Relaxed crystal structures

AgGaSiO5 (P4/nmm), relaxed in r2SCAN:
{"group": "P4/nmm", "origin": 2, "cell": {"a": 4.955, "c": 7.658}, "sites": [["Ag", "2a", 0.75, 0.25, 0], ["Ga", "2c", 0.25, 0.25, 0.2906], ["Si", "2c", 0.25, 0.25, 0.7285], ["O", "2c", 0.25, 0.25, 0.5214], ["O", "8j", 0.012, 0.012, 0.8017]]}

AgGaSiO5 (Pnnm), relaxed in r2SCAN:
{"group": "Pnnm", "cell": {"a": 8.264, "b": 8.496, "c": 5.885}, "sites": [["Ag", "4e", 0, 0, 0.2473], ["Ga", "4g", 0.381, 0.1379, 0.5], ["Si", "4g", 0.2592, 0.2606, 0], ["O", "4g", 0.4168, 0.366, 0.5], ["O", "4g", 0.4337, 0.3558, 0], ["O", "4g", 0.113, 0.3967, 0], ["O", "8h", 0.2645, 0.1576, 0.2306]]}

AgGaSiO5 (Pc), relaxed in r2SCAN:
{"group": "Pa", "cell": {"a": 10.815, "b": 8.445, "c": 5.165, "beta": 90.17}, "sites": [["Si", "2a", 0.354, 0.144, 0.25], ["Si", "2a", 0.6527, 0.3587, 0.7572], ["Ga", "2a", 0.1448, 0.8567, 0.257], ["Ga", "2a", 0.8613, 0.6403, 0.756], ["O", "2a", -0.01, 0.9212, 0.1735], ["O", "2a", 1.0169, 0.5664, 0.7093], ["O", "2a", 0.2583, 1.005, 0.1622], ["O", "2a", 0.7515, 0.4892, 0.6562], ["O", "2a", 0.1709, 0.8069, 0.5983], ["O", "2a", 0.8221, 0.694, 0.0906], ["O", "2a", 0.178, 0.6771, 0.0639], ["O", "2a", 0.8399, 0.82, 0.5577], ["Ag", "2a", 0.1483, 0.438, 0.2629], ["Ag", "2a", 0.8505, 0.0658, 0.7726], ["O", "2a", 0.0631, 0.2222, 0.4665], ["O", "2a", 0.9501, 0.2345, 0.494]]}

AgGaSiO5 (P1), relaxed in r2SCAN:
{"group": "P1", "cell": {"a": 5.27, "b": 5.274, "c": 35.075, "alpha": 85.31, "beta": 92.72, "gamma": 119.98}, "sites": [["O", "1a", 0.798, 0.333, 0], ["O", "1a", 0.3014, 0.8303, 0], ["O", "1a", 0.8047, 0.8359, -0.0001], ["Si", "1a", 0.6358, -0.008, 0.0149], ["Si", "1a", -0.031, 0.6584, 0.0149], ["O", "1a", 0.6387, -0.0327, 0.0623], ["O", "1a", -0.0282, 0.634, 0.0623], ["O", "1a", 0.3054, 0.2977, 0.0681], ["Ga", "1a", -0.0131, -0.0365, 0.0957], ["Ga", "1a", 0.307, 0.6035, 0.0957], ["Ga", "1a", 0.6269, 0.2834, 0.0958], ["O", "1a", 0.3085, -0.0799, 0.1213], ["O", "1a", -0.0417, 0.2703, 0.1213], ["O", "1a", 0.6586, 0.6204, 0.1213], ["Ag", "1a", 0.3119, -0.0996, 0.1838], ["Ag", "1a", -0.0252, 0.2379, 0.1838], ["Ag", "1a", 0.6494, 0.5754, 0.1838], ["O", "1a", 0.3151, -0.1269, 0.2436], ["O", "1a", -0.0171, 0.2068, 0.2435], ["O", "1a", 0.6487, 0.5403, 0.2436], ["Ga", "1a", 0.6506, -0.1422, 0.2726], ["Ga", "1a", -0.0155, 0.5257, 0.2726], ["Ga", "1a", 0.3165, 0.1918, 0.2726], ["O", "1a", -0.0145, -0.1547, 0.3001], ["O", "1a", 0.3178, 0.5098, 0.3001], ["O", "1a", 0.653, 0.1779, 0.2995], ["Ag", "1a", -0.0139, -0.199, 0.3612], ["Ag", "1a", 0.3311, 0.4909, 0.3612], ["Ag", "1a", 0.6497, 0.1467, 0.3598], ["O", "1a", -0.0163, -0.2849, 0.4204], ["O", "1a", 0.3839, 0.5155, 0.4204], ["O", "1a", 0.6174, 0.1163, 0.4184], ["Ga", "1a", 0.3265, -0.2206, 0.448], ["Ga", "1a", -0.3519, 0.4227, 0.448], ["Ag", "1a", 0.9934, 1.102, 0.4459], ["O", "1a", 0.3615, 0.0848, 0.4795], ["O", "1a", 0.5967, -0.2966, 0.486], ["O", "1a", -0.0255, 0.459, 0.486], ["Si", "1a", 0.6147, -0.2841, 0.5313], ["Si", "1a", -0.0437, 0.3992, 0.5312], ["O", "1a", 0.7925, 0.0501, 0.546], ["O", "1a", 0.2867, 0.5497, 0.5504], ["O", "1a", 0.7842, 0.5448, 0.5504], ["Ag", "1a", 0.2825, 0.0526, 0.5403], ["O", "1a", 0.265, -0.0045, 0.607], ["O", "1a", 0.3812, 0.2163, 0.6251], ["O", "1a", 0.7002, -0.1503, 0.6357], ["O", "1a", 0.8165, 0.0713, 0.6526], ["O", "1a", 0.2882, -0.0223, 0.7126], ["O", "1a", 0.7882, 0.4789, 0.7125], ["O", "1a", 0.2884, 0.4784, 0.7125], ["Si", "1a", 0.1223, 0.6367, 0.7277], ["Si", "1a", 0.4555, 0.3035, 0.7276], ["O", "1a", 0.1248, 0.6121, 0.7738], ["O", "1a", 0.458, 0.2797, 0.7738], ["Si", "1a", 0.1276, 0.5888, 0.8199], ["Si", "1a", 0.4608, 0.2554, 0.8199], ["O", "1a", 0.2963, -0.0859, 0.8352], ["O", "1a", 0.7951, 0.4144, 0.8352], ["O", "1a", 0.2943, 0.4134, 0.8353], ["O", "1a", 0.7074, -0.034, 0.9104], ["O", "1a", 0.8269, -0.1464, 0.8961], ["O", "1a", 0.2655, 0.3948, 0.9393], ["O", "1a", 0.3847, 0.2815, 0.9251]]}

AgGaSiO5 (P2), relaxed in r2SCAN:
{"group": "P2", "cell": {"a": 9.193, "b": 9.221, "c": 9.213, "beta": 89.89}, "sites": [["Ga", "2e", 0.2513, 0, 0.5041], ["Ga", "1c", 0.5, 0.2425, 0], ["Ga", "1c", 0.5, 0.7398, 0], ["Ga", "2e", -0.0088, 0.4862, 0.2523], ["Si", "1b", 0, 0.2433, 0.5], ["Si", "1b", 0, 0.7428, 0.5], ["Si", "2e", 0.501, -0.0066, 0.2499], ["Si", "2e", 0.25, 0.4891, 0.0018], ["O", "2e", 0.1316, 0.1409, 0.4365], ["O", "2e", 0.1384, 0.8405, 0.5514], ["O", "2e", 0.4387, 0.1227, 0.1475], ["O", "2e", 0.4466, 0.8532, 0.8471], ["O", "2e", 0.1482, 0.4397, 0.1385], ["O", "2e", 0.1534, 0.551, 0.8667], ["O", "2e", 0.6529, 0.6279, 0.942], ["O", "2e", 0.6549, 0.3526, 0.0479], ["O", "2e", 0.9501, 0.6442, 0.6382], ["O", "2e", 0.9403, 0.3373, 0.3654], ["O", "2e", 0.6356, 0.9385, 0.6495], ["O", "2e", 0.6391, 0.046, 0.3421], ["Ag", "2e", 0.2147, 0.2081, 0.2125], ["Ag", "2e", 0.2265, 0.7674, 0.7722], ["Ag", "2e", 0.7345, 0.7264, 0.7299], ["O", "2e", -0.0066, 0.1375, 0.0659], ["O", "2e", 0.0055, 0.8414, 0.0657], ["O", "2e", 0.4967, 0.6209, 0.5656]]}

AgGaSiO5 (Pmma), relaxed in r2SCAN:
{"group": "Pmma", "cell": {"a": 9.642, "b": 2.925, "c": 7.319}, "sites": [["Ga", "2a", 0, 0, 0], ["O", "4j", 0.1119, 0.5, 0.8954], ["O", "4i", 0.1091, 0, 0.227], ["Si", "2f", 0.25, 0.5, 0.7667], ["O", "2e", 0.25, 0, 0.6592], ["Ag", "2f", 0.25, 0.5, 0.2347]]}

AgGaSiO5 (P1), relaxed in r2SCAN:
{"group": "P1", "cell": {"a": 13.024, "b": 13.047, "c": 5.329, "alpha": 89.64, "beta": 90.29, "gamma": 120.31}, "sites": [["Si", "1a", 0.329, 0.411, 0.75], ["Si", "1a", 0.5749, 0.9069, 0.7502], ["Si", "1a", 0.0839, 0.6589, 0.7555], ["Si", "1a", 0.6699, 0.5809, 0.2496], ["Si", "1a", 0.4054, 0.0768, 0.2452], ["Si", "1a", 0.9055, 0.3147, 0.2514], ["Ga", "1a", 0.0704, 0.4083, 0.749], ["Ga", "1a", 0.5821, 0.66, 0.7457], ["Ga", "1a", 0.3287, 0.9134, 0.7428], ["Ga", "1a", 0.9264, 0.5746, 0.2568], ["Ga", "1a", 0.4177, 0.3358, 0.2569], ["Ga", "1a", 0.646, 0.0616, 0.2554], ["O", "1a", 0.1943, 0.3821, 0.6853], ["O", "1a", 0.5953, 0.7998, 0.6728], ["O", "1a", 0.1861, 0.7875, 0.6692], ["O", "1a", 0.8009, 0.5984, 0.1875], ["O", "1a", 0.3862, 0.1883, 0.1675], ["O", "1a", 0.7974, 0.1849, 0.1726], ["O", "1a", 0.1318, 0.5652, 0.702], ["O", "1a", 0.422, 0.5497, 0.6977], ["O", "1a", 0.4365, 0.8656, 0.6854], ["O", "1a", 0.8638, 0.4122, 0.2245], ["O", "1a", 0.5762, 0.4369, 0.2324], ["O", "1a", 0.5486, 0.1257, 0.2331], ["O", "1a", 0.018, 0.348, 0.0641], ["O", "1a", 0.6354, 0.6518, 0.054], ["O", "1a", 0.3316, 0.971, 0.0522], ["O", "1a", 0.9641, 0.6146, 0.584], ["O", "1a", 0.3562, 0.3261, 0.5711], ["O", "1a", 0.6609, 0.0245, 0.5785], ["O", "1a", 0.3296, 0.372, 0.0414], ["O", "1a", 0.6087, 0.9435, 0.0396], ["O", "1a", 0.0472, 0.6539, 0.0448], ["O", "1a", 0.6716, 0.6259, 0.5337], ["O", "1a", 0.3578, 0.038, 0.5314], ["O", "1a", 0.9504, 0.3093, 0.5358], ["Ag", "1a", 0.3342, 0.6657, 0.6371], ["Ag", "1a", 0.6629, 0.3242, 0.2064], ["Ag", "1a", 0.8225, 0.6383, 0.7628], ["Ag", "1a", 0.2975, 0.1425, 0.7634], ["Ag", "1a", 0.839, 0.1321, 0.773], ["Ag", "1a", 0.1669, 0.3379, 0.2623], ["O", "1a", 0.8236, 0.9433, 0.286], ["O", "1a", 0.8685, 0.976, 0.0819], ["O", "1a", 0.104, 0.9764, 0.3177], ["O", "1a", 0.03, 0.8722, 0.325], ["O", "1a", 0.0931, 0.1082, 0.8328], ["O", "1a", 1.0324, 0.1161, 0.6676]]}

AgGaSiO5 (P1), relaxed in r2SCAN:
{"group": "P1", "cell": {"a": 10.421, "b": 9.087, "c": 36.212, "alpha": 89.47, "beta": 91.36, "gamma": 149.99}, "sites": [["Ag", "1a", 0.0161, 0.3965, 0.5224], ["Ag", "1a", 0.1409, 0.067, 0.1805], ["Ag", "1a", 0.145, 0.4011, 0.1805], ["Ag", "1a", 0.1476, 0.7408, 0.1802], ["Ag", "1a", 0.3416, 0.4314, 0.3523], ["Ag", "1a", 0.3432, 0.1064, 0.3492], ["Ag", "1a", 0.3558, 0.777, 0.3527], ["Ag", "1a", 0.4269, 0.3517, 0.9651], ["Ag", "1a", 0.5162, 0.3966, 0.5224], ["Ag", "1a", 0.6409, 0.067, 0.1804], ["Ag", "1a", 0.6453, 0.4014, 0.1804], ["Ag", "1a", 0.6474, 0.7406, 0.1803], ["Ag", "1a", 0.8416, 0.4314, 0.3523], ["Ag", "1a", 0.8432, 0.1064, 0.3492], ["Ag", "1a", 0.8558, 0.777, 0.3528], ["Ag", "1a", 0.9435, 0.3735, 0.9661], ["Ga", "1a", 0.184, 0.4523, 0.4328], ["Ga", "1a", 0.282, 0.7083, 0.0956], ["Ga", "1a", 0.2962, 0.0647, 0.0953], ["Ga", "1a", 0.3005, 0.3916, 0.0953], ["Ga", "1a", 0.4426, 0.7093, 0.016], ["Ga", "1a", 0.4938, 0.7477, 0.266], ["Ga", "1a", 0.4958, 0.0822, 0.2661], ["Ga", "1a", 0.4963, 0.4177, 0.266], ["Ga", "1a", 0.6839, 0.4522, 0.4328], ["Ga", "1a", 0.7823, 0.7091, 0.0956], ["Ga", "1a", 0.7957, 0.0641, 0.0953], ["Ga", "1a", 0.8011, 0.3922, 0.0953], ["Ga", "1a", 0.9409, 0.7089, 0.0161], ["Ga", "1a", 0.9938, 0.7477, 0.266], ["Ga", "1a", 0.9958, 0.0822, 0.2661], ["Ga", "1a", 0.9963, 0.4177, 0.266], ["Si", "1a", 0.0028, 0.7193, 0.5104], ["Si", "1a", 0.0235, 0.0656, 0.5094], ["Si", "1a", 0.0678, 0.2966, 0.7063], ["Si", "1a", 0.0747, 0.6359, 0.7062], ["Si", "1a", 0.0864, 0.3111, 0.7953], ["Si", "1a", 0.0941, 0.6512, 0.7953], ["Si", "1a", 0.2068, 0.1397, 0.4307], ["Si", "1a", 0.4448, 0.0455, 0.0156], ["Si", "1a", 0.5029, 0.7193, 0.5104], ["Si", "1a", 0.5235, 0.0656, 0.5094], ["Si", "1a", 0.5707, 0.6318, 0.7063], ["Si", "1a", 0.5719, 0.3006, 0.7063], ["Si", "1a", 0.5894, 0.6468, 0.7954], ["Si", "1a", 0.5913, 0.3163, 0.7953], ["Si", "1a", 0.7067, 0.1397, 0.4307], ["Si", "1a", 0.9452, 0.0457, 0.0158], ["O", "1a", 0.0221, 0.9016, 0.5304], ["O", "1a", 0.0435, 0.4394, 0.6913], ["O", "1a", 0.045, 0.0809, 0.4661], ["O", "1a", 0.0537, 0.4235, 0.5879], ["O", "1a", 0.0571, 0.5433, 0.6042], ["O", "1a", 0.0612, 0.9863, 0.632], ["O", "1a", 0.064, 0.8713, 0.617], ["O", "1a", 0.0755, 0.303, 0.7508], ["O", "1a", 0.077, 0.9747, 0.919], ["O", "1a", 0.0856, 0.6445, 0.7508], ["O", "1a", 0.1086, 0.0406, 0.8869], ["O", "1a", 0.1129, 0.6393, 0.8872], ["O", "1a", 0.1187, 0.0494, 0.1215], ["O", "1a", 0.1226, 0.5126, 0.8102], ["O", "1a", 0.1338, 0.3865, 0.1216], ["O", "1a", 0.144, 0.744, 0.1213], ["O", "1a", 0.1554, 0.7436, 0.2375], ["O", "1a", 0.1561, 0.0786, 0.2378], ["O", "1a", 0.157, 0.4128, 0.2378], ["O", "1a", 0.165, 0.7193, 0.9194], ["O", "1a", 0.2288, 0.3528, 0.0003], ["O", "1a", 0.2613, 0.9948, 0.9998], ["O", "1a", 0.2633, 0.3938, 0.5301], ["O", "1a", 0.2642, 0.89, 0.5235], ["O", "1a", 0.28, 0.3698, 0.4086], ["O", "1a", 0.3247, 0.4489, 0.81], ["O", "1a", 0.3278, 0.4851, 0.6915], ["O", "1a", 0.3314, 0.7785, 0.0003], ["O", "1a", 0.3321, 0.9858, 0.8103], ["O", "1a", 0.3335, 0.0853, 0.2916], ["O", "1a", 0.3335, 0.7539, 0.2929], ["O", "1a", 0.3335, 0.9662, 0.6914], ["O", "1a", 0.336, 0.4227, 0.2928], ["O", "1a", 0.375, 0.1817, 0.403], ["O", "1a", 0.415, 0.8112, 0.4096], ["O", "1a", 0.4435, 0.3213, 0.4625], ["O", "1a", 0.4539, 0.0528, 0.0619], ["O", "1a", 0.4537, 0.7178, 0.0672], ["O", "1a", 0.4547, 0.3846, 0.0693], ["O", "1a", 0.4557, 0.6901, 0.468], ["O", "1a", 0.5221, 0.9016, 0.5304], ["O", "1a", 0.5434, 0.439, 0.6914], ["O", "1a", 0.545, 0.0809, 0.4661], ["O", "1a", 0.5466, 0.6232, 0.8905], ["O", "1a", 0.5534, 0.4234, 0.5879], ["O", "1a", 0.5569, 0.5432, 0.6043], ["O", "1a", 0.5615, 0.9861, 0.632], ["O", "1a", 0.564, 0.8709, 0.617], ["O", "1a", 0.5803, 0.3074, 0.7508], ["O", "1a", 0.5818, 0.6402, 0.7508], ["O", "1a", 0.5943, 0.6778, 0.9242], ["O", "1a", 0.6184, 0.0496, 0.1214], ["O", "1a", 0.6226, 0.5129, 0.8103], ["O", "1a", 0.6308, 0.0096, 0.9227], ["O", "1a", 0.6344, 0.387, 0.1215], ["O", "1a", 0.6434, 0.7434, 0.1214], ["O", "1a", 0.6554, 0.7436, 0.2375], ["O", "1a", 0.6561, 0.0786, 0.2378], ["O", "1a", 0.657, 0.4128, 0.2378], ["O", "1a", 0.6722, 0.0541, 0.8893], ["O", "1a", 0.728, 0.353, 0], ["O", "1a", 0.7634, 0.3938, 0.5301], ["O", "1a", 0.7643, 0.8902, 0.5235], ["O", "1a", 0.7652, 0.0007, 0.0009], ["O", "1a", 0.78, 0.3698, 0.4086], ["O", "1a", 0.8251, 0.9812, 0.8102], ["O", "1a", 0.8274, 0.962, 0.6914], ["O", "1a", 0.831, 0.7787, 0.0004], ["O", "1a", 0.8325, 0.4596, 0.8102], ["O", "1a", 0.8335, 0.7539, 0.2929], ["O", "1a", 0.8335, 0.0853, 0.2916], ["O", "1a", 0.8337, 0.493, 0.6914], ["O", "1a", 0.836, 0.4227, 0.2928], ["O", "1a", 0.875, 0.1817, 0.403], ["O", "1a", 0.915, 0.8112, 0.4096], ["O", "1a", 0.9436, 0.3213, 0.4625], ["O", "1a", 0.9544, 0.7182, 0.0672], ["O", "1a", 0.9546, 0.0524, 0.0623], ["O", "1a", 0.9546, 0.3847, 0.0693], ["O", "1a", 0.9556, 0.69, 0.468]]}

AgGaSiO5 (P1), relaxed in r2SCAN:
{"group": "P1", "cell": {"a": 5.258, "b": 5.258, "c": 46.295, "alpha": 89.77, "beta": 88.32, "gamma": 120.27}, "sites": [["O", "1a", 0.56, 0, 0.002], ["O", "1a", 0.0616, 0.4984, 0.002], ["O", "1a", 0.5632, 0.5015, 0.002], ["Si", "1a", 0.3907, 0.6635, 0.0145], ["Si", "1a", 0.7233, 0.331, 0.0145], ["O", "1a", 0.3786, 0.6557, 0.0489], ["O", "1a", 0.7104, 0.324, 0.0489], ["Ga", "1a", 0.3619, 0.6456, 0.0869], ["Ga", "1a", 0.6944, 0.3131, 0.0869], ["O", "1a", 0.3819, -0.0253, 0.1029], ["O", "1a", 0.0212, 0.3355, 0.103], ["O", "1a", 0.6613, 0.6148, 0.1031], ["Ag", "1a", 0.3386, -0.0354, 0.1474], ["Ag", "1a", 0.0044, 0.2987, 0.1474], ["Ag", "1a", 0.6703, 0.6305, 0.1474], ["O", "1a", 0.3194, -0.0461, 0.1931], ["O", "1a", -0.013, 0.2863, 0.1931], ["O", "1a", 0.6547, 0.6216, 0.1932], ["Ga", "1a", -0.0207, -0.0507, 0.2141], ["Ga", "1a", 0.3125, 0.6159, 0.214], ["Ga", "1a", 0.6459, 0.2825, 0.214], ["O", "1a", 0.6372, -0.0558, 0.2358], ["O", "1a", -0.029, 0.6104, 0.2358], ["O", "1a", 0.3046, 0.2778, 0.2358], ["Ag", "1a", 0.6203, -0.0661, 0.2808], ["Ag", "1a", -0.0459, 0.6001, 0.2808], ["Ag", "1a", 0.2873, 0.2672, 0.2808], ["O", "1a", 0.6035, -0.0758, 0.3267], ["O", "1a", -0.0624, 0.5901, 0.3267], ["O", "1a", 0.2702, 0.2568, 0.3267], ["Ga", "1a", -0.0698, -0.0802, 0.3475], ["Ga", "1a", 0.262, 0.5858, 0.3475], ["Ga", "1a", 0.5961, 0.2517, 0.3475], ["O", "1a", 0.2543, -0.0856, 0.3696], ["O", "1a", -0.0785, 0.2473, 0.3696], ["O", "1a", 0.589, 0.5818, 0.369], ["Ag", "1a", 0.2362, -0.0937, 0.4151], ["Ag", "1a", -0.0934, 0.2359, 0.4151], ["Ag", "1a", 0.5753, 0.5748, 0.4137], ["O", "1a", 0.2378, -0.0998, 0.4626], ["O", "1a", -0.1064, 0.2445, 0.4626], ["O", "1a", 0.5479, 0.5541, 0.4596], ["Ga", "1a", 0.2286, 0.5657, 0.4756], ["Ga", "1a", 0.5571, 0.2372, 0.4755], ["Ag", "1a", -0.1248, -0.1128, 0.4987], ["O", "1a", 0.2657, 0.571, 0.5146], ["O", "1a", 0.5566, 0.28, 0.5146], ["Si", "1a", 0.3647, 0.382, 0.5343], ["O", "1a", 0.0641, 0.0833, 0.5466], ["O", "1a", 0.5633, 0.5844, 0.5602], ["Si", "1a", -0.1534, -0.1307, 0.5729], ["O", "1a", 0.0249, 0.7631, 0.5928], ["O", "1a", 0.7378, 0.0503, 0.5929], ["Si", "1a", 0.0322, 0.7383, 0.6279], ["Si", "1a", 0.7079, 0.0624, 0.6281], ["O", "1a", -0.1488, -0.1167, 0.642], ["O", "1a", 0.3666, -0.0881, 0.6379], ["O", "1a", -0.1192, 0.3987, 0.6379], ["O", "1a", 0.3127, 0.337, 0.6846], ["O", "1a", 0.4236, 0.5707, 0.6964], ["O", "1a", 0.7429, 0.2142, 0.7061], ["O", "1a", 0.8595, 0.4493, 0.7176], ["O", "1a", 0.3188, 0.3855, 0.7632], ["O", "1a", 0.8165, 0.8885, 0.7632], ["O", "1a", 0.3146, 0.8838, 0.7632], ["Si", "1a", 0.1457, 0.0492, 0.7752], ["Si", "1a", 0.4783, 0.7166, 0.7751], ["O", "1a", 0.1332, 0.0411, 0.8099], ["O", "1a", 0.4649, 0.7088, 0.8098], ["Si", "1a", 0.12, 0.0336, 0.8448], ["Si", "1a", 0.4525, 0.701, 0.8448], ["O", "1a", 0.3033, 0.3649, 0.8561], ["O", "1a", 0.7823, 0.8861, 0.8561], ["O", "1a", 0.261, 0.8438, 0.8561], ["O", "1a", 0.7639, 0.3513, 0.9093], ["O", "1a", 0.7535, 0.3463, 0.9353], ["O", "1a", 0.4278, 0.6835, 0.9162], ["O", "1a", 0.4166, 0.679, 0.9422], ["O", "1a", 0.0904, 0.0155, 0.9248], ["O", "1a", 0.0797, 0.0108, 0.9508]]}

AgGaSiO5 (P1), relaxed in r2SCAN:
{"group": "P1", "cell": {"a": 5.355, "b": 5.3, "c": 19.117, "alpha": 80.94, "beta": 97.73, "gamma": 119.86}, "sites": [["O", "1a", 0.51, 0, 0], ["O", "1a", 0.0106, 0.5018, -0.0027], ["O", "1a", 0.5111, 0.5017, -0.0025], ["Si", "1a", 0.3489, 0.6513, 0.0272], ["Si", "1a", 0.6879, 0.3252, 0.0272], ["O", "1a", 0.372, 0.6022, 0.1121], ["O", "1a", 0.7252, 0.2993, 0.1122], ["Ga", "1a", 0.3472, 0.5738, 0.2036], ["Ga", "1a", 0.6902, 0.2519, 0.2038], ["O", "1a", 0.3921, -0.0996, 0.2383], ["O", "1a", 0.0293, 0.2707, 0.2477], ["O", "1a", 0.6519, 0.5198, 0.2463], ["Ag", "1a", 0.3669, -0.1387, 0.3462], ["Ag", "1a", 0.0517, 0.2007, 0.3569], ["Ag", "1a", 0.6997, 0.521, 0.3542], ["O", "1a", 0.3886, -0.2029, 0.4604], ["O", "1a", 0.0502, 0.1567, 0.4732], ["O", "1a", 0.7395, 0.5072, 0.4688], ["Ga", "1a", 0.7279, -0.1895, 0.5002], ["Ga", "1a", 0.0693, 0.4841, 0.5001], ["Ag", "1a", 0.419, 0.1025, 0.5549], ["O", "1a", 0.7195, -0.1466, 0.592], ["O", "1a", 0.0885, 0.5458, 0.5917], ["Si", "1a", 0.7585, -0.1871, 0.6783], ["Si", "1a", 0.1004, 0.4863, 0.6779], ["O", "1a", 0.9368, 0.1394, 0.7031], ["O", "1a", 0.4368, 0.6364, 0.7072], ["O", "1a", 0.9349, 0.637, 0.7042], ["O", "1a", 0.4372, 0.0388, 0.808], ["O", "1a", 0.5582, 0.2508, 0.8405], ["O", "1a", 0.8844, -0.1208, 0.8611], ["O", "1a", 1.007, 0.0995, 0.8904]]}

AgGaSiO5 (C2/c), relaxed in r2SCAN:
{"group": "C2/c", "cell": {"a": 13.654, "b": 9.284, "c": 9.619, "beta": 133.1}, "sites": [["Ag", "4a", 0, 0, 0], ["Ag", "4c", 0.25, 0.25, 0], ["Ga", "8f", 0.1775, 0.4157, 0.3106], ["Si", "8f", 0.1163, 0.3199, 0.5629], ["O", "8f", 0.0461, 0.1211, 0.8404], ["O", "8f", 0.045, 0.3162, 0.0985], ["O", "8f", 0.1636, 0.15, 0.6113], ["O", "8f", 0.1699, 0.3903, 0.7618], ["O", "8f", 0.1868, 0.408, 0.5071]]}
